Relaxed structures: amorphous Ti61Si39 oxide

A learned potential made each cell by melting and quenching, and DFT then relaxed it at 0 K.

A cell of the glass, with its volume free (O66Si13Ti20), relaxed in r2SCAN+rVV10:
99
Lattice="10.8278 0 0 0 10.8278 0 0 0 10.8278" pbc="T T T"
O 8.533 4.667 0.237
Ti 2.1 7.173 0.437
Ti 6.843 9.37 0.394
Ti 3.328 1.938 0.483
O 2.841 8.854 0.619
Ti 1.04 10.536 0.616
O 8.392 8.584 0.912
O 5.409 6.406 1.166
O 10.087 6.497 1.239
O 0.224 1.115 1.35
O 10.684 3.845 1.308
O 0.2 8.99 1.298
O 5.291 9.786 1.254
O 4.836 2.031 1.434
Si 9.539 4.98 1.477
O 2.165 2.814 1.561
Si 9.739 8.046 1.621
O 2.837 0.203 1.735
Si 3.756 9.695 1.712
Si 0.614 2.58 1.962
O 1.984 6.186 1.994
O 7.293 1.04 2.158
Si 5.531 5.74 2.614
Ti 6.001 2.124 2.729
O 6.131 4.178 2.718
O 8.94 4.833 2.988
O 3.8 8.828 3.096
O 9.403 8.049 3.218
O 4.127 5.632 3.375
Si 2.513 5.757 3.474
O 6.728 6.471 3.458
O 9.521 10.789 3.504
O 0.259 2.51 3.554
O 7.092 9.486 3.662
Ti 7.83 0.401 3.845
O 5.246 0.818 3.804
O 1.125 9.148 3.849
Ti 7.536 4.306 4.041
O 7.502 2.542 4.137
O 1.873 4.4 4.083
Ti 7.624 7.941 4.27
Ti 10.308 9.444 4.42
O 2.156 6.907 4.548
Ti 2.753 8.641 4.513
Si 1.047 3.205 4.783
O 2.819 10.457 5.306
Ti 4.343 0.821 5.358
O 2.04 2.132 5.517
O 4.639 2.623 5.522
O 9.135 8.332 5.505
O 7.861 0.392 5.702
O 7.07 4.92 5.721
O 0.144 10.541 5.834
O 6.791 7.78 5.935
O 4.009 7.971 5.966
O 0.099 3.654 6.054
O 5.378 10.339 6.123
O 3.718 5.196 6.238
Ti 1.572 0.445 6.494
Ti 3.679 3.453 6.819
Si 3.654 6.657 6.932
Ti 5.462 8.814 7.005
Ti 8.446 7.991 7.215
Si 7.745 0.156 7.268
O 3.443 1.176 7.377
Ti 6.727 5.147 7.469
O 2.198 7.045 7.544
Si 0.565 3.388 7.623
O 7.319 9.43 7.711
O 2.124 3.705 7.801
O 10.177 8.134 7.804
O 9.21 0.229 7.907
O 0.45 1.717 7.945
O 5.008 6.72 7.902
O 1.813 9.965 7.929
O 6.691 1.12 8.017
O 5.143 3.703 7.973
O 7.877 6.479 7.975
O 7.817 3.86 8.082
Ti 1.042 8.236 8.311
O 4.409 9.357 8.426
O 10.456 4.186 8.666
Ti 3.435 0.026 8.772
Si 10.195 0.897 8.968
Ti 8.895 3.733 9.525
Si 6.349 1.125 9.607
Si 5.319 3.689 9.614
O 6.039 5.144 9.733
O 9.399 2.016 9.822
O 4.773 0.836 9.851
O 0.006 10.56 9.879
O 0.913 7.577 9.958
O 6.233 8.179 10.031
O 6.528 2.676 10.095
O 2.313 0.693 10.186
O 3.383 6.5 10.23
Ti 5.191 6.703 10.168
O 7.292 0.04 10.319
O 3.9 3.413 10.284

A cell of the glass, with its volume free (O66Si13Ti20), relaxed in r2SCAN+rVV10:
99
Lattice="10.8914 0 0 0 10.8914 0 0 0 10.8914" pbc="T T T"
O 7.586 1.427 0.067
O 5.103 2.329 0.062
O 8.659 8.276 0.167
Ti 1.91 8.388 0.175
Ti 3.341 2.406 0.41
O 0.287 7.732 0.351
O 6.631 4.568 0.534
Ti 6.583 2.808 0.965
O 1.945 10.101 1.191
O 10.86 1.049 1.271
Ti 9.848 2.486 1.506
O 2.696 7.608 1.606
Ti 9.684 7.786 1.563
O 2.786 1.651 1.966
O 9.878 6.029 2.047
O 8.139 2.336 2.309
O 5.104 7.905 2.411
O 5.685 3.07 2.564
O 10.543 9.086 2.606
O 10.614 3.556 2.725
O 8.078 8.076 2.717
Ti 2.286 0.141 2.887
Si 3.555 8.066 2.897
Si 10.585 5.12 3.166
O 3.825 4.894 3.254
O 3.317 9.615 3.321
Ti 6.546 7.628 3.423
O 1.199 5.561 3.478
O 6.726 5.789 3.741
Ti 5.438 4.31 3.807
O 5.988 0.856 4.044
Ti 7.609 1.754 4.03
O 0.863 0.414 4.087
O 8.897 0.459 4.197
Si 2.651 5.605 4.159
O 3.131 7.156 4.187
Ti 10.425 9.804 4.184
O 3.215 1.022 4.514
O 9.67 5.286 4.528
O 7.327 3.574 4.58
Si 4.74 1.354 4.966
O 5.681 8.036 5.047
O 4.771 2.994 5.071
Ti 8.023 5.14 5.158
O 0.814 8.867 5.156
O 9.032 9.071 5.174
O 2.61 4.79 5.561
Ti 1.677 1.339 5.734
O 0.483 2.725 5.805
O 5.139 5.419 5.839
Ti 8.355 10.539 5.954
O 7.676 1.607 6.076
Si 5.665 6.945 6.225
O 7.324 6.654 6.343
O 4.912 0.801 6.459
Si 1.318 9.148 6.647
O 2.741 2.53 6.73
Ti 4.21 3.942 6.745
O 6.851 9.916 6.765
Ti 1.316 3.97 6.879
O 8.257 4.438 6.884
O 1.484 10.776 6.884
O 9.795 0.042 6.957
O 0.714 5.81 6.97
O 2.691 8.414 7.058
Ti 7.452 2.842 7.394
Si 5.71 10.779 7.506
O 5.655 3.328 7.593
O 4.93 7.358 7.616
O 0.187 8.594 7.749
O 3.061 4.53 8.148
Ti 8.016 6.273 8.11
Si 3.852 8.468 8.208
O 4.618 9.884 8.238
O 0.347 3.623 8.42
Ti 0.415 6.731 8.409
O 6.518 0.84 8.592
O 8.724 2.555 8.641
Ti 10.372 10.442 8.605
O 7.56 7.907 8.743
O 9.666 6.161 8.837
O 6.799 5.345 9.025
Si 10.199 2.753 9.281
O 10.872 1.242 9.363
O 8.788 10.504 9.397
O 1.748 6.2 9.607
Si 2.913 5.068 9.701
O 3.224 8.303 9.672
O 0.832 9.846 9.841
Si 7.361 0.254 9.897
O 2.605 1.246 10.165
O 4.393 5.534 10.169
Si 7.256 8.319 10.296
Si 5.976 5.656 10.402
O 6.589 9.806 10.428
O 9.97 3.313 10.793
O 2.498 3.939 10.785
Ti 1.157 0.414 10.853
O 6.267 7.171 10.879

A cell of the glass, with its volume free (O66Si13Ti20), relaxed in r2SCAN+rVV10:
99
Lattice="10.8078 0 0 0 10.8078 0 0 0 10.8078" pbc="T T T"
O 6.088 8.997 0.209
Ti 0.554 5.332 0.351
O 2.138 8.846 0.571
O 8.589 2.699 0.669
Si 4.317 0.923 0.814
O 2.895 1.678 0.807
Si 7.517 9.545 0.761
Ti 8.519 4.557 0.976
O 8.43 8.244 1.031
O 0.356 3.298 1.228
Ti 2.202 3.218 1.449
O 3.878 4.064 1.498
O 9.792 6.064 1.537
Ti 3.834 6.022 1.585
O 4.13 10.323 1.606
O 5.451 1.81 1.671
O 1.75 5.526 1.925
O 5.578 5.75 1.852
Si 3.022 9.173 1.886
Si 9.25 7.503 2.204
O 7.166 10.315 2.181
Ti 5.671 3.949 2.253
O 7.484 4.151 2.364
O 3.75 7.823 2.468
O 10.36 8.552 2.754
Ti 6.191 0.735 3.086
O 0.648 0.953 3.087
O 2.113 9.628 3.119
O 1.779 3.27 3.328
O 8.236 7.09 3.399
Ti 0.425 9.997 3.54
O 3.771 5.657 3.724
O 5.232 3.548 3.935
Ti 1.723 5.359 3.913
O 4.678 0.367 4.019
O 7.378 1.696 4.022
Si 0.632 2.291 4.001
O 9.876 2.798 3.994
O 5.848 7.994 4.277
Ti 4.091 7.412 4.443
Si 7.415 7.689 4.659
O 9.519 0.392 4.834
Si 8.806 1.862 4.781
O 0.251 5.056 4.793
O 1.997 7.069 4.798
Ti 4.334 4.315 5.309
O 8.231 8.947 5.261
O 0.652 9.611 5.3
O 2.522 4.451 5.453
O 1.063 2.081 5.569
O 3.514 8.791 5.59
Ti 4.246 10.474 5.644
O 7.328 6.527 5.812
O 4.673 6.278 5.998
Ti 9.532 9.881 6.186
O 5.985 10.502 6.169
O 8.505 2.412 6.284
Ti 1.369 8.074 6.306
O 4.222 2.655 6.364
O 5.935 4.345 6.557
Ti 0.963 4.734 6.609
Si 6.123 5.972 6.711
O 2.985 0.285 6.772
O 10.283 8.353 6.882
O 0.612 6.414 7.033
Ti 1.446 1.177 7.135
O 10.433 3.799 7.376
O 8.378 10.56 7.521
Si 6.768 10.794 7.546
O 0.031 0.155 7.564
Ti 5.339 2.915 7.69
Si 9.031 3.073 7.675
O 2.326 4.726 7.932
O 6.426 1.504 7.998
O 1.803 8.26 8.09
O 7.922 4.146 8.218
O 6.396 6.244 8.278
O 6.224 9.679 8.544
O 1.853 2.225 8.58
Ti 10.518 7.495 8.581
O 8.972 6.573 8.783
O 9.309 2.019 8.88
Si 2.636 3.601 9.013
Si 7.727 5.581 8.993
O 4.258 3.328 9.104
Ti 9.664 10.776 9.328
O 3.957 8.911 9.413
O 10.217 9.034 9.424
Si 5.272 9.708 9.82
Ti 2.559 7.888 9.871
O 0.831 6.701 10.004
O 4.897 0.466 10.188
O 9.999 4.477 10.276
O 2.016 4.116 10.446
O 10.711 0.764 10.55
O 8.194 10.52 10.469
O 7.399 5.269 10.554
Ti 10.118 2.503 10.653
O 3.514 6.558 10.688

A cell of the glass, with its volume free (O66Si13Ti20), relaxed in r2SCAN+rVV10:
99
Lattice="10.7911 0 0 0 10.7911 0 0 0 10.7911" pbc="T T T"
O 2.415 4.563 0.236
Si 9.857 5.587 0.17
O 2.396 8.563 0.426
O 5.201 1.087 0.533
O 9.409 2.196 0.529
O 9.331 7.003 0.717
O 6.071 5.311 1.032
Ti 5.656 7.421 1.007
O 10.473 4.702 1.366
O 3.977 6.508 1.571
O 0.243 0.609 1.672
Ti 9.18 3.456 1.826
O 7.209 7.992 1.804
O 4.646 3.249 1.876
Ti 2.605 5.137 1.926
Si 4.588 1.585 1.979
O 7.371 3.277 2.074
Ti 2.807 7.985 2.075
O 3.09 1.015 2.207
Si 6.015 4.122 2.164
O 1.575 6.597 2.234
Si 8.629 7.268 2.165
O 4.721 8.663 2.477
O 1.867 3.585 2.642
O 1.66 9.409 2.803
Ti 1.479 0.441 2.893
O 8.276 5.879 2.967
O 9.689 8.12 3.052
O 5.487 1.22 3.269
O 9.738 3.133 3.531
O 5.884 4.625 3.707
Si 5.664 8.781 3.818
O 6.812 9.922 3.884
O 3.353 5.365 4.047
Ti 0.349 8.568 4.023
O 6.283 7.345 4.183
O 2.388 7.817 4.348
Si 6.541 0.657 4.369
O 7.862 1.563 4.374
Ti 1.855 3.218 4.357
O 1.233 1.473 4.475
O 10.722 10.186 4.52
Ti 7.294 5.919 4.595
O 3.601 2.848 4.766
Si 8.839 2.768 4.839
O 4.607 9.208 4.984
Ti 4.607 4.274 5.184
O 1.126 4.662 5.241
O 8.015 4.066 5.419
Ti 2.301 6.015 5.382
Si 3.214 8.655 5.508
O 0.265 7.517 5.64
O 8.523 6.706 5.685
O 6.017 0.625 5.906
Ti 10.785 0.655 6.019
O 9.857 2.201 5.961
O 5.955 5.509 6.048
O 2.354 9.895 6.064
O 3.505 5.062 6.53
O 5.505 3.078 6.573
Si 9.842 6.951 6.588
O 3.306 7.442 6.558
O 9.629 10.392 6.912
O 3.71 1.187 7.024
Si 5.288 1.51 7.039
Ti 7.037 4.296 7.139
O 10.455 5.566 7.156
Si 2.593 0.093 7.368
O 1.181 0.877 7.409
O 5.903 7.629 7.643
Ti 4.572 6.321 7.661
O 9.339 7.887 7.843
O 7.747 2.833 7.858
O 7.808 5.57 8.318
O 1.687 4.222 8.353
Si 0.166 4.767 8.445
O 5.772 1.135 8.567
O 5.494 4.893 8.59
Ti 7.439 7.604 8.555
Ti 9.388 9.875 8.634
O 3.021 9.964 8.622
O 10.09 3.455 8.804
O 3.61 6.903 9.086
O 7.743 9.273 9.163
O 9.146 0.908 9.3
Ti 8.623 2.66 9.468
O 4.042 2.72 9.624
O 0.016 5.811 9.696
Ti 2.351 3.283 9.778
Ti 3.465 8.586 9.77
Si 5.425 1.945 9.944
O 10.745 9.941 9.865
Ti 6.732 5.048 9.978
O 1.309 1.846 10.202
O 6.664 3.001 10.196
O 6.736 6.903 10.177
O 8.539 4.605 10.623
O 5.03 8.684 10.64
Ti 10.689 0.826 10.658
